Relaxed structures from a DFT study of these cases:
- an O vacancy with added N near the interface of amorphous SiO2 on amorphous InGaZnO4
- an O vacancy near the interface of amorphous SiO2 on amorphous InGaZnO4

They can include metastable forms and reference structures, such as a clean host or a free molecule. Learned potentials proposed many of the starting structures, and made any amorphous part.

A periodic cell (Ga20In20NO149Si35Zn20, charge -1), relaxed in r2SCAN:
245
Lattice="11 0 0 0 11 0 0 0 26.3236" pbc="T T T"
O 6.855 4.575 0.005
O 7.587 9.997 0.144
Si 9.279 10.1 0.11
O 4.692 10.32 0.135
O 6.697 1.932 0.397
O 9.703 0.574 0.468
O 1.519 7.502 0.541
O 4.613 3.794 0.562
Zn 0.459 5.798 0.601
Ga 6.257 0.198 0.709
Zn 8.819 2.19 0.694
O 2.136 2.56 0.728
O 2.013 10.474 0.816
In 5.41 5.821 0.98
O 9.563 6.05 1.044
O 6.707 7.453 1.164
O 9.956 9.049 1.175
Ga 0.831 8.753 1.94
Zn 2.989 3.921 2.003
In 8.67 7.561 2.047
In 1.828 1.064 2.194
O 8.995 3.337 2.221
O 1.062 4.811 2.232
O 6.072 10.867 2.473
O 4.317 5.412 2.713
Zn 4.627 9.453 2.651
Ga 10.649 3.732 2.899
O 2.554 8.482 2.871
O 0.343 2.076 3.245
O 5.981 2.929 3.206
O 10.828 7.543 3.159
O 0.636 10.287 3.188
O 3.474 10.957 3.245
O 3.084 2.553 3.418
Zn 7.846 2.639 3.577
Zn 3.59 7.009 3.674
O 8.161 8.626 3.763
Ga 5.608 4.602 3.865
Zn 7.371 10.362 3.899
In 5.009 1.244 3.981
O 7.056 5.751 4.001
Zn 0.765 6.016 3.974
O 5.082 8.199 4.069
Ga 2.215 9.915 4.128
O 8.484 0.923 4.306
O 10.353 4.654 4.535
In 10.576 0.723 4.649
Zn 6.816 7.52 4.937
In 9.966 8.351 4.922
O 2.409 6.213 4.955
Ga 2.557 2.26 5.169
O 6.001 10.788 5.195
O 1.673 0.633 5.306
O 4.772 4.617 5.498
In 8.434 5.128 5.547
O 7.355 3.322 5.578
O 2.698 9.181 5.748
Zn 4.787 9.272 5.771
O 4.204 1.807 5.87
O 8.672 7.13 6.035
O 10.469 10.043 5.963
O 1.89 3.622 6.239
O 0.252 7.224 6.198
O 10.175 2.018 6.3
Ga 3.153 5.053 6.31
In 8.019 1.474 6.431
Zn 10.915 3.814 6.392
Ga 1.967 7.667 6.603
Ga 5.671 3.682 6.848
O 6.143 7.997 6.761
In 1.617 10.623 7.177
O 9.567 4.944 7.383
O 3.046 6.468 7.45
Ga 4.582 0.936 7.613
O 6.088 2.018 7.597
Ga 10.055 6.846 7.639
O 4.808 10.104 7.631
O 6.691 5.071 7.691
Ga 6.699 9.519 7.667
Zn 9.636 10.048 7.833
O 3.989 3.951 7.906
N 7.87 10.923 7.854
O 2.786 1.169 8.108
O 1.751 8.781 8.234
Zn 10.388 1.82 8.398
Ga 2.464 2.966 8.437
O 0.164 0.103 8.543
O 8.568 2.409 8.461
Zn 5.986 6.885 8.531
O 9.445 8.279 8.638
O 0.654 3.322 8.704
Ga 7.952 4.128 8.701
O 0.473 6.231 8.819
Ga 7.055 1.23 9.268
In 2.389 6.94 9.44
O 6.744 8.844 9.438
Ga 10.846 4.731 9.63
O 4.386 7.603 9.562
O 5.119 0.678 9.72
O 6.654 3.289 9.902
Zn 4.872 4.02 9.86
In 4.778 9.585 9.944
O 9.021 4.91 9.996
Zn 0.957 9.562 9.968
O 3.16 2.957 10.22
O 6.402 6.165 10.508
In 8.557 9.075 10.523
O 3.576 5.466 10.593
O 2.868 10.1 10.828
O 10.345 10.16 10.845
O 7.777 0.674 10.91
In 3.256 1.093 11.024
O 1.477 7.948 11.129
O 9.831 2.465 11.31
O 0.615 4.918 11.309
Ga 8.006 5.798 11.307
Ga 4.827 6.663 11.355
Zn 2.427 4.195 11.532
O 9.121 7.208 11.648
Ga 10.584 0.802 11.685
In 7.748 2.682 11.69
O 1.303 1.5 11.918
O 4.758 8.438 12.069
O 5.707 2.499 12.35
In 0.244 6.822 12.381
O 7.535 9.281 12.439
Zn 10.633 3.736 12.547
O 7.661 4.595 12.628
In 2.714 8.912 12.773
Zn 7.94 0.148 12.942
O 3.663 1.062 13.113
O 4.621 5.67 13.103
O 9.947 0.007 13.308
O 2.234 6.814 13.424
O 6.02 0.059 13.53
Si 5.195 1.476 13.541
O 2.505 4.101 13.459
Zn 8.578 7.984 13.48
Ga 5.827 9.166 13.465
O 10.282 5.408 13.613
O 10.47 8.354 13.671
O 8.22 1.989 13.813
O 1.391 10.177 13.808
In 6.026 4.144 13.929
Si 3.158 5.554 13.899
In 1.861 1.867 13.954
O 10.854 2.601 14.102
Si 10.833 9.876 14.101
O 6.813 7.878 14.456
O 4.13 9.197 14.504
O 5.266 2.422 14.827
Si 9.405 2.431 14.836
Si 9.758 5.33 15.14
O 9.011 3.921 15.398
O 8.715 6.561 15.42
O 6.329 5.377 15.483
O 3.427 5.603 15.496
Si 7.082 6.75 15.622
O 10.314 9.984 15.647
O 2.173 1.98 15.921
O 9.628 1.484 16.13
O 0.036 5.485 16.113
Si 4.095 9.682 16.064
O 5.378 10.641 16.257
O 2.764 10.474 16.519
O 7.881 10.652 16.616
Si 9.467 10.955 16.617
Si 3.619 5.094 17.017
Si 2.507 0.982 17.108
O 4.441 3.725 17.059
O 6.722 7.373 17.076
O 4.296 8.453 17.085
Si 6.499 0.167 17.276
O 6.357 1.774 17.444
Si 0.583 5.414 17.613
O 2.124 4.921 17.653
Si 4.989 2.507 17.938
Si 5.311 7.475 17.87
O 3.816 1.398 17.992
O 4.482 6.097 17.964
O 10.005 10.725 18.122
O 1.301 0.978 18.186
O 0.505 6.92 18.233
O 10.625 4.456 18.509
O 6.346 10.538 18.768
Si 10.963 0.677 19.002
O 10.086 2.003 19.312
O 5.734 8.047 19.342
O 5.329 3.072 19.43
O 2.523 8.032 19.578
Si 1.062 7.331 19.678
Si 10.36 3.509 19.787
Si 5.789 9.576 19.92
O 4.247 9.889 20.332
O 0.076 8.365 20.443
O 0.35 10.984 20.403
O 3.118 4.083 20.451
O 1.219 5.995 20.567
O 0.666 3.46 20.736
Si 4.691 3.84 20.676
O 9.117 4.054 20.7
Si 3.256 8.731 20.849
O 5.328 5.317 20.9
Si 1.744 4.58 21.112
Si 0.557 9.67 21.293
O 6.622 9.763 21.29
O 3.999 7.571 21.715
O 2.104 9.442 21.731
O 4.908 2.978 22.029
Si 5.015 6.373 22.083
Si 8.79 3.942 22.279
O 7.498 3.012 22.527
O 6.448 6.991 22.456
O 1.904 4.767 22.704
O 10.747 9.837 22.66
Si 6.673 10.349 22.815
O 6.011 0.824 22.922
O 8.877 8.034 22.867
Si 6.062 2.425 23.008
O 10.108 3.408 23.044
O 8.502 5.402 22.975
O 8.258 10.588 23.115
Si 7.836 6.867 23.23
O 4.378 5.541 23.349
Si 9.389 9.485 23.413
Si 2.917 5.068 23.912
O 6.013 9.362 23.891
O 5.744 2.922 24.519
Si 10.534 3.446 24.612
O 0.71 2.36 24.837
O 2.951 3.69 24.773
O 2.386 6.349 24.768
O 7.579 6.904 24.84
O 9.692 9.47 24.992
O 2.963 0.933 25.146
O 2.811 9.095 25.117
O 10.883 4.945 25.185
Si 2.221 2.384 25.441
O 9.117 3.186 25.393
In 8.697 5.286 25.709
In 6.203 8.437 25.679
Si 2.741 7.588 25.759
Si 3.103 10.492 25.937
Si 5.917 3.247 26.094
O 4.294 7.314 26.265

A periodic cell (Ga20In20NO149Si35Zn20, charge +3), relaxed in r2SCAN:
245
Lattice="11 0 0 0 11 0 0 0 26.3236" pbc="T T T"
Si 9.375 10.054 0.091
O 7.704 10.066 0.169
O 4.662 10.272 0.19
Zn 8.834 2.076 0.333
O 6.773 1.896 0.399
O 9.956 0.527 0.518
Zn 0.522 5.739 0.497
O 1.618 7.415 0.526
Ga 6.248 0.154 0.64
O 2.004 2.433 0.694
O 4.66 3.644 0.679
O 1.915 10.308 0.719
In 5.427 5.8 0.946
O 9.615 5.984 0.98
O 6.732 7.461 1.128
O 10.039 9.019 1.153
In 0.856 0.861 1.572
O 9.18 3.237 1.851
In 8.716 7.521 1.925
Ga 0.959 8.659 1.877
Zn 2.931 3.687 2.003
O 1.137 4.766 2.175
O 6.091 10.935 2.433
Zn 4.574 9.527 2.625
O 4.346 5.506 2.683
Ga 10.69 3.731 2.768
O 2.656 8.59 2.821
Zn 7.977 2.494 3.03
O 10.898 7.524 3.089
O 0.596 10.311 3.149
O 3.523 0.075 3.248
O 0.416 2.083 3.194
O 6.265 2.948 3.592
O 3.498 2.911 3.727
Zn 3.643 7.104 3.667
O 8.156 8.589 3.657
Zn 7.432 10.343 3.704
In 5 1.326 3.853
Ga 5.478 4.604 3.851
Zn 0.761 5.957 3.899
O 7.023 5.67 3.997
Ga 2.231 10.095 4.046
O 8.548 0.983 4.125
O 5.106 8.348 4.188
O 10.275 4.606 4.369
In 10.671 0.778 4.644
Zn 6.782 7.484 4.824
In 9.955 8.359 4.784
O 2.362 6.346 4.901
O 6.116 10.934 5.127
Ga 2.733 2.37 5.31
O 1.798 0.78 5.445
In 8.456 5.009 5.369
O 4.751 4.926 5.51
O 2.59 9.261 5.64
O 10.288 10.095 5.797
O 8.606 7.065 5.928
Zn 4.879 9.41 5.905
In 7.464 1.3 6.011
O 0.2 7.224 6.077
O 4.529 2.109 6.186
O 1.832 3.74 6.174
Ga 3.038 5.179 6.231
O 10.275 1.952 6.411
O 7.275 3.368 6.351
Ga 1.902 7.77 6.462
Zn 10.991 3.716 6.802
O 6.108 8.03 6.835
Ga 5.479 3.867 6.852
N 9.234 1.338 7.245
O 9.481 4.9 7.282
In 2.008 10.696 7.328
O 3.057 6.636 7.396
Ga 9.963 6.873 7.417
O 4.147 10.174 7.599
Zn 9.97 10.383 7.693
O 6.494 0.78 7.793
Ga 4.623 0.949 7.765
O 3.9 4.228 7.879
O 6.465 5.178 7.86
Ga 7.383 8.531 7.982
Zn 5.134 6.577 8.061
O 9.186 8.545 8.132
O 1.551 8.782 8.154
O 2.866 1.458 8.304
O 9.039 2.198 8.349
Ga 7.924 4.022 8.368
O 0.434 0.201 8.699
Ga 2.595 3.236 8.676
O 0.717 3.499 8.847
O 0.213 6.418 8.771
In 2.198 7.139 9.4
Zn 10.666 1.823 9.461
O 4.395 7.593 9.516
Ga 6.762 1.139 9.558
O 6.817 3.01 9.647
Ga 10.693 4.919 9.634
O 6.863 9.197 9.582
O 4.95 0.679 9.843
O 8.849 4.845 9.845
In 4.715 9.569 9.825
Zn 0.905 9.708 10.047
O 3.351 3.155 10.426
Zn 5.242 3.821 10.534
O 3.106 5.823 10.726
O 6.052 5.636 10.76
O 2.832 10.105 10.786
O 7.748 0.546 10.924
O 10.284 10.304 10.939
In 3.114 1.135 10.969
O 1.3 8.076 11.148
In 8.388 9.461 11.062
Ga 7.85 5.708 11.213
O 9.872 2.344 11.274
O 0.405 5.002 11.326
Ga 4.638 6.666 11.352
Zn 2.277 4.345 11.567
O 8.745 7.265 11.618
O 1.276 1.589 11.927
In 7.846 2.451 11.862
O 4.766 8.462 12.023
Ga 10.635 0.759 12.052
O 5.724 2.506 12.144
In 0.246 6.878 12.467
Zn 10.459 3.845 12.567
O 7.783 4.444 12.577
In 2.698 8.945 12.756
O 3.591 1.192 13.03
O 7.581 9.424 12.987
O 4.53 5.63 13.105
Si 5.127 1.565 13.416
O 5.907 0.149 13.532
O 2.341 4.205 13.498
O 2.208 6.888 13.466
Ga 5.751 9.133 13.538
O 9.86 10.975 13.538
Zn 8.471 7.762 13.595
O 10.204 5.496 13.651
O 10.355 8.329 13.702
O 1.306 10.136 13.738
In 6.068 4.281 13.905
Zn 7.832 0.101 14.046
O 8.217 2.03 14.005
In 1.921 2.108 13.998
O 10.809 2.603 13.998
Si 3.102 5.606 13.96
Si 10.807 9.799 14.215
O 6.574 7.615 14.396
O 4.087 9.203 14.494
O 5.204 2.579 14.639
Si 9.482 2.496 14.952
Si 9.774 5.432 15.216
O 8.649 6.613 15.436
O 9.141 3.976 15.519
O 3.435 5.632 15.528
O 6.407 5.224 15.622
Si 6.993 6.686 15.677
O 10.381 9.914 15.783
O 2.115 2.043 15.964
O 0.074 5.688 16.114
Si 4.068 9.68 16.073
O 9.799 1.486 16.162
O 5.419 10.562 16.225
O 2.761 10.53 16.445
O 7.906 10.79 16.377
Si 9.528 10.968 16.665
Si 2.467 0.997 17.118
O 4.406 3.709 17.056
Si 3.601 5.089 17.055
O 6.647 7.405 17.067
O 4.226 8.456 17.101
Si 6.518 0.165 17.229
O 6.304 1.758 17.384
Si 0.597 5.516 17.631
O 2.098 4.918 17.65
Si 5.253 7.493 17.903
O 3.781 1.394 18.002
Si 4.961 2.504 17.952
O 4.462 6.095 17.993
O 1.234 0.887 18.15
O 9.87 10.763 18.211
O 0.6 6.999 18.278
O 10.568 4.565 18.442
O 6.504 10.488 18.697
Si 10.912 0.716 19.034
O 10.079 2.084 19.237
O 5.738 8.065 19.347
O 5.355 3.074 19.422
O 2.628 8.099 19.605
Si 10.337 3.593 19.712
Si 1.17 7.396 19.724
Si 5.886 9.597 19.903
O 4.362 9.972 20.319
O 3.142 4.072 20.412
O 0.305 0.075 20.45
O 0.182 8.438 20.467
O 0.664 3.541 20.623
O 9.088 4.116 20.629
O 1.331 6.062 20.618
Si 4.715 3.865 20.662
O 5.323 5.36 20.878
Si 3.354 8.832 20.862
Si 1.777 4.589 21.076
Si 0.638 9.756 21.304
O 6.729 9.765 21.271
O 2.203 9.597 21.702
O 4.072 7.666 21.757
O 4.936 3.02 22.028
Si 5.036 6.409 22.075
Si 8.814 3.973 22.21
O 7.524 3.062 22.526
O 6.482 6.987 22.484
O 1.932 4.644 22.688
O 10.847 9.857 22.692
Si 6.757 10.381 22.786
O 6.074 0.844 22.862
O 10.181 3.425 22.892
O 8.922 8.063 22.851
Si 6.097 2.442 22.979
O 8.575 5.416 22.971
O 8.337 10.626 23.111
Si 7.898 6.878 23.204
O 4.385 5.545 23.324
Si 9.46 9.507 23.377
Si 2.944 5.014 23.873
O 6.093 9.436 23.912
O 5.756 2.863 24.527
Si 10.582 3.424 24.452
O 0.728 2.311 24.74
O 2.376 6.282 24.732
O 2.99 3.661 24.81
O 7.662 6.901 24.83
O 9.767 9.494 24.97
O 10.902 4.879 25.132
O 2.872 9.027 25.064
O 2.956 0.872 25.154
O 9.114 3.137 25.153
Si 2.226 2.34 25.39
In 8.725 5.223 25.631
In 6.256 8.375 25.604
Si 2.799 7.515 25.689
Si 3.096 10.417 25.903
Si 5.929 3.2 26.089
O 4.365 7.239 26.155
O 6.856 4.543 26.308

A periodic cell (Ga20In20NO149Si35Zn20, charge +2, net moment 1 μB), relaxed in r2SCAN:
245
Lattice="11 0 0 0 11 0 0 0 26.3236" pbc="T T T"
O 6.905 4.489 0.009
O 7.613 9.92 0.237
Si 9.315 10.028 0.16
O 4.652 10.224 0.258
O 6.708 1.84 0.403
Zn 8.856 2.097 0.51
Zn 0.426 5.658 0.546
O 9.757 0.486 0.56
O 4.653 3.722 0.565
O 1.534 7.348 0.567
Ga 6.256 0.11 0.75
O 2.156 2.547 0.685
In 5.421 5.754 0.908
O 9.525 5.967 0.901
O 1.988 10.411 0.915
O 6.633 7.432 1.164
O 10 8.963 1.225
Zn 3.031 3.887 1.942
In 8.614 7.453 1.902
Ga 0.809 8.507 1.95
In 1.966 1.083 2.15
O 9.077 3.207 2.098
O 1.069 4.633 2.19
O 6.009 10.813 2.537
Zn 4.545 9.388 2.616
O 4.302 5.387 2.677
Ga 10.709 3.494 2.835
O 2.57 8.419 2.864
O 10.824 7.227 3.035
O 5.967 2.818 3.169
O 0.409 1.842 3.278
Zn 7.816 2.424 3.251
O 3.403 10.897 3.342
O 3.099 2.521 3.447
Zn 3.663 6.978 3.712
O 8.159 8.537 3.668
O 0.379 9.787 3.666
Ga 5.561 4.496 3.784
Zn 7.384 10.276 3.85
O 7.019 5.637 3.861
Zn 0.822 5.785 3.867
In 5.002 1.173 4.021
O 8.495 0.871 4.182
O 5.112 8.239 4.191
Ga 2.175 9.787 4.183
O 10.404 4.407 4.489
In 10.547 0.556 4.706
In 10.007 8.217 4.697
Zn 6.836 7.404 4.817
O 2.409 6.111 4.942
Ga 2.495 2.133 5.171
In 8.448 4.909 5.256
O 6.193 10.899 5.32
O 1.636 0.488 5.443
O 4.761 4.547 5.439
O 7.238 3.229 5.586
O 2.759 9.011 5.725
O 8.683 6.906 5.816
O 4.17 1.766 5.896
Zn 5.045 9.316 5.947
O 0.228 7.201 6.099
N 9.735 9.932 6.139
In 7.878 1.338 6.284
O 10.051 1.835 6.317
O 1.855 3.519 6.265
Ga 3.166 4.92 6.299
Zn 10.878 3.582 6.364
Ga 2.014 7.466 6.43
O 8.519 10.196 6.71
Ga 5.685 3.588 6.764
O 6.283 7.938 6.867
O 9.428 4.682 7.219
In 2.154 10.479 7.301
O 3.127 6.38 7.427
Ga 10.023 6.481 7.384
O 6.146 1.859 7.595
O 4.319 10.165 7.599
Ga 4.528 1.005 7.664
O 6.593 4.96 7.703
Ga 7.677 8.699 7.769
O 4 3.862 7.87
Zn 10.661 9.155 7.896
O 1.567 8.568 8.083
O 2.772 1.256 8.256
Zn 10.353 1.525 8.328
Zn 5.642 6.637 8.341
O 9.256 7.934 8.329
O 8.472 2.136 8.433
O 0.353 10.874 8.39
Ga 2.377 3.018 8.469
Ga 7.988 4.021 8.587
O 0.443 6.038 8.627
O 0.528 3.168 8.736
O 7.044 9.492 9.31
In 2.31 6.97 9.377
Ga 6.818 1.516 9.469
O 4.383 7.718 9.45
O 5.06 0.768 9.714
Ga 10.81 4.643 9.653
Zn 4.851 4.13 9.813
In 4.863 9.666 9.759
O 6.649 3.357 9.907
O 8.979 4.947 9.865
O 3.141 3.094 10.235
Zn 1.028 9.841 10.206
O 6.361 6.289 10.379
O 3.563 5.61 10.538
O 2.905 10.196 10.77
O 10.345 10.531 10.803
O 7.701 0.793 10.912
In 8.416 9.749 10.906
In 3.218 1.207 11.034
O 1.414 8.06 11.016
Ga 7.988 5.932 11.163
O 0.587 5.058 11.279
Ga 4.839 6.793 11.316
O 9.81 2.661 11.395
Zn 2.413 4.347 11.524
O 9.019 7.398 11.599
In 7.777 2.753 11.848
Ga 10.61 1.056 11.864
O 1.329 1.7 11.973
O 4.839 8.593 11.99
O 5.726 2.575 12.328
In 0.18 6.993 12.325
O 7.622 4.753 12.538
Zn 10.626 3.95 12.624
In 2.773 8.999 12.767
O 7.616 9.544 12.795
O 3.645 1.175 13.099
O 4.607 5.809 13.05
O 9.947 0.136 13.379
O 2.488 4.256 13.444
O 2.233 6.948 13.352
Si 5.16 1.614 13.546
Zn 8.545 7.95 13.521
Ga 5.809 9.275 13.526
O 10.266 5.601 13.624
O 10.432 8.478 13.64
O 5.981 0.208 13.658
Zn 7.948 0.277 13.742
O 1.392 10.235 13.698
In 6.001 4.316 13.9
Si 3.158 5.706 13.887
In 1.944 2.127 14.018
O 8.25 2.188 13.986
O 10.883 2.749 14.114
Si 10.862 9.967 14.114
O 6.686 7.824 14.366
O 4.127 9.271 14.493
O 5.163 2.625 14.777
Si 9.495 2.628 14.967
Si 9.796 5.546 15.181
O 8.691 6.742 15.393
O 9.123 4.114 15.503
O 6.401 5.387 15.533
O 3.468 5.71 15.468
Si 7.037 6.824 15.618
O 10.39 10.101 15.669
O 2.106 2.105 15.993
O 0.079 5.766 16.113
Si 4.081 9.753 16.074
O 9.739 1.612 16.191
O 5.421 10.629 16.273
O 2.769 10.601 16.445
O 7.923 10.819 16.463
Si 9.529 0.069 16.64
Si 3.626 5.172 17.005
O 6.663 7.515 17.022
Si 2.491 1.064 17.139
O 4.426 3.792 17.051
O 4.21 8.513 17.086
Si 6.54 0.228 17.257
O 6.343 1.829 17.384
O 2.123 5.013 17.606
Si 0.606 5.571 17.623
Si 4.995 2.577 17.927
O 4.493 6.166 17.95
Si 5.271 7.569 17.866
O 3.821 1.464 17.989
O 1.304 0.958 18.228
O 9.962 10.801 18.159
O 0.577 7.048 18.289
O 10.611 4.588 18.45
O 6.478 10.584 18.746
Si 10.945 0.745 19.047
O 10.092 2.107 19.255
O 5.736 8.13 19.319
O 5.388 3.134 19.404
O 2.604 8.162 19.617
Si 10.354 3.619 19.721
Si 1.162 7.428 19.733
Si 5.872 9.647 19.916
O 3.135 4.034 20.397
O 4.348 10.011 20.354
O 0.271 0.069 20.469
O 0.166 8.43 20.521
Si 4.714 3.882 20.649
O 1.366 6.069 20.574
O 0.663 3.556 20.653
O 9.12 4.155 20.66
O 5.263 5.397 20.861
Si 3.33 8.875 20.885
Si 1.792 4.602 21.065
Si 0.601 9.763 21.349
O 6.721 9.765 21.285
O 2.174 9.623 21.736
O 4.052 7.7 21.766
O 4.96 3.039 22.012
Si 5.013 6.437 22.07
Si 8.829 3.96 22.235
O 6.486 6.986 22.424
O 7.543 3.031 22.497
O 1.945 4.705 22.668
O 10.805 9.856 22.738
Si 6.722 10.363 22.809
O 6.058 0.837 22.852
O 10.167 3.394 22.947
O 8.915 8.029 22.89
Si 6.108 2.434 22.963
O 8.543 5.388 23.04
Si 7.856 6.872 23.22
O 8.295 10.582 23.179
O 4.388 5.582 23.337
Si 9.431 9.476 23.448
Si 2.947 5.025 23.873
O 6.015 9.413 23.903
O 5.794 2.874 24.503
Si 10.581 3.364 24.512
O 3.003 3.631 24.734
O 0.752 2.28 24.773
O 2.366 6.27 24.758
O 7.551 6.887 24.831
O 9.704 9.41 25.041
O 10.913 4.841 25.138
O 2.975 0.849 25.209
O 9.135 3.083 25.247
O 2.756 9.031 25.188
Si 2.256 2.332 25.391
In 8.7 5.193 25.538
In 6.193 8.395 25.634
Si 2.731 7.491 25.753
Si 3.072 10.413 26.003
Si 5.954 3.171 26.076
O 4.295 7.241 26.226

A periodic cell (Ga20In20NO149Si35Zn20, net moment 1 μB), relaxed in r2SCAN:
245
Lattice="11 0 0 0 11 0 0 0 26.3236" pbc="T T T"
O 6.851 4.528 0.009
Si 9.294 10.058 0.123
O 4.692 10.277 0.132
O 7.599 9.954 0.177
O 6.703 1.87 0.395
O 9.751 0.526 0.466
O 1.502 7.449 0.532
Zn 8.832 2.128 0.575
O 4.612 3.717 0.566
Zn 0.42 5.749 0.595
Ga 6.256 0.138 0.746
O 2.104 2.503 0.742
In 5.36 5.779 0.917
O 2.026 10.42 0.851
O 9.52 6.018 0.992
O 6.589 7.461 1.153
O 9.96 9.013 1.204
In 8.574 7.535 1.916
Ga 0.854 8.681 1.928
Zn 2.98 3.86 1.984
O 9.057 3.246 2.132
In 1.851 1 2.222
O 1.05 4.713 2.209
O 6.051 10.785 2.517
O 4.278 5.383 2.68
Zn 4.617 9.364 2.667
O 2.666 8.427 2.823
Ga 10.685 3.577 2.873
O 5.981 2.844 3.146
O 10.903 7.44 3.116
O 0.662 10.167 3.256
O 3.486 10.915 3.318
O 0.413 1.972 3.381
Zn 7.84 2.479 3.373
O 3.104 2.512 3.453
Zn 3.647 6.972 3.72
O 8.079 8.503 3.687
Ga 5.555 4.51 3.777
O 7.02 5.633 3.892
Zn 0.786 5.887 3.904
Zn 7.411 10.287 3.901
In 5.019 1.202 3.999
Ga 2.261 9.799 4.136
O 8.528 0.87 4.18
O 5.089 8.225 4.25
O 10.365 4.505 4.51
In 10.586 0.546 4.717
In 9.898 8.179 4.795
O 2.414 6.115 4.949
Zn 6.785 7.376 4.856
Ga 2.516 2.168 5.179
O 6.161 10.92 5.312
O 1.691 0.518 5.449
O 4.786 4.579 5.449
In 8.405 4.926 5.353
O 7.269 3.167 5.575
O 2.643 9.008 5.716
O 4.228 1.854 5.907
O 8.6 6.922 5.938
Zn 5.066 9.321 5.955
N 9.94 9.883 6.044
O 0.195 7.042 6.105
In 7.927 1.264 6.314
O 10.083 1.857 6.333
O 1.874 3.537 6.298
Zn 10.886 3.618 6.321
Ga 3.185 4.945 6.302
Ga 1.95 7.456 6.444
O 8.515 10.133 6.523
Ga 5.684 3.529 6.738
O 6.261 7.939 6.892
O 9.45 4.683 7.278
In 2.144 10.498 7.296
O 3.085 6.388 7.439
Ga 10.03 6.505 7.494
Ga 4.567 0.996 7.634
O 6.193 1.821 7.623
Ga 7.735 8.75 7.641
O 4.306 10.162 7.576
O 6.628 4.904 7.684
Zn 10.646 9.305 7.809
O 4.033 3.881 7.882
O 1.533 8.575 8.098
O 2.836 1.266 8.264
Zn 10.408 1.548 8.319
Zn 5.71 6.627 8.335
O 9.28 8.016 8.38
O 8.508 2.085 8.488
Ga 2.408 3.027 8.457
O 0.446 10.944 8.502
Ga 8.014 3.974 8.584
O 0.425 6.059 8.734
O 0.57 3.171 8.772
O 7.067 9.579 9.194
In 2.319 6.972 9.382
Ga 6.872 1.443 9.515
O 4.407 7.697 9.451
Ga 10.825 4.608 9.695
In 4.891 9.648 9.71
O 5.107 0.737 9.75
Zn 4.875 4.107 9.786
O 6.673 3.317 9.916
O 8.983 4.893 9.906
Zn 1.061 9.804 10.149
O 3.172 3.08 10.242
O 6.388 6.297 10.371
O 3.582 5.596 10.542
In 8.471 9.586 10.762
O 2.938 10.163 10.764
O 10.362 10.427 10.821
O 7.772 0.769 11.02
In 3.234 1.176 10.992
O 1.45 8.047 11.054
Ga 8.005 5.933 11.154
O 0.618 5.03 11.318
Ga 4.846 6.779 11.3
O 9.858 2.655 11.382
Zn 2.454 4.329 11.527
O 9.065 7.379 11.569
Ga 10.609 1.004 11.786
In 7.817 2.839 11.797
O 1.335 1.636 11.954
O 4.822 8.544 12.015
In 0.198 6.964 12.329
O 5.772 2.586 12.351
Zn 10.695 3.905 12.646
O 7.617 4.798 12.557
O 7.564 9.46 12.629
In 2.764 8.98 12.741
O 3.672 1.174 13.073
O 4.602 5.78 13.066
O 9.956 0.129 13.342
Zn 7.938 0.312 13.264
O 2.224 6.923 13.385
Si 5.187 1.598 13.538
O 2.488 4.222 13.454
Zn 8.545 7.976 13.485
Ga 5.812 9.263 13.498
O 6 0.181 13.617
O 10.266 5.57 13.627
O 10.425 8.462 13.633
O 1.394 10.217 13.73
O 8.255 2.167 13.906
In 5.999 4.291 13.899
Si 3.152 5.676 13.892
In 1.941 2.05 13.984
O 10.896 2.714 14.143
Si 10.847 9.959 14.094
O 6.746 7.881 14.412
O 4.13 9.27 14.492
O 5.188 2.584 14.792
Si 9.468 2.576 14.925
Si 9.782 5.493 15.173
O 8.705 6.7 15.428
O 9.09 4.065 15.473
O 6.375 5.411 15.512
O 3.449 5.691 15.481
Si 7.058 6.823 15.627
O 10.357 10.08 15.645
O 2.147 2.079 15.962
O 0.069 5.677 16.118
Si 4.087 9.748 16.065
O 9.674 1.578 16.173
O 5.401 10.659 16.271
O 2.766 10.572 16.477
Si 9.499 0.034 16.628
O 7.907 10.747 16.574
Si 3.622 5.157 17.009
Si 2.506 1.057 17.126
O 4.441 3.788 17.057
O 6.681 7.479 17.052
O 4.238 8.509 17.079
Si 6.521 0.221 17.274
O 6.356 1.828 17.409
O 2.124 4.979 17.626
Si 0.599 5.515 17.624
Si 5.001 2.571 17.933
Si 5.277 7.553 17.867
O 3.828 1.459 17.991
O 4.478 6.16 17.957
O 10.01 10.773 18.131
O 1.316 1.002 18.218
O 0.556 7 18.279
O 10.614 4.541 18.473
O 6.392 10.594 18.768
Si 10.962 0.729 19.023
O 10.082 2.068 19.271
O 5.718 8.115 19.33
O 5.37 3.131 19.417
O 2.575 8.111 19.622
Si 10.347 3.577 19.745
Si 1.125 7.389 19.726
Si 5.827 9.634 19.927
O 0.309 0.042 20.436
O 3.12 4.046 20.414
O 4.301 9.969 20.378
O 0.129 8.407 20.494
O 1.305 6.037 20.585
O 0.657 3.512 20.68
Si 4.698 3.871 20.665
O 9.112 4.114 20.675
O 5.266 5.376 20.891
Si 3.296 8.821 20.896
Si 1.767 4.582 21.087
Si 0.577 9.733 21.328
O 6.694 9.775 21.278
O 2.135 9.557 21.748
O 4.016 7.651 21.774
O 4.933 3.016 22.018
Si 4.994 6.408 22.104
Si 8.805 3.961 22.257
O 7.517 3.029 22.508
O 6.451 6.98 22.463
O 1.92 4.698 22.686
O 10.764 9.857 22.697
Si 6.7 10.363 22.806
O 6.034 0.836 22.87
O 8.88 8.037 22.866
Si 6.084 2.434 22.985
O 10.138 3.414 22.989
O 8.516 5.403 23.003
Si 7.838 6.873 23.238
O 8.274 10.593 23.161
O 4.357 5.555 23.359
Si 9.402 9.478 23.432
Si 2.899 5.046 23.906
O 6.004 9.382 23.867
O 5.761 2.891 24.511
Si 10.54 3.413 24.563
O 2.319 6.333 24.722
O 0.708 2.326 24.816
O 2.934 3.682 24.801
O 7.566 6.905 24.848
O 9.699 9.413 25.012
O 2.777 9.075 25.117
O 2.954 0.903 25.17
O 10.873 4.897 25.177
O 9.097 3.136 25.298
Si 2.209 2.356 25.447
In 8.679 5.235 25.645
In 6.148 8.432 25.642
Si 2.702 7.552 25.723
Si 3.097 10.457 25.947
Si 5.923 3.19 26.091
O 4.259 7.258 26.188
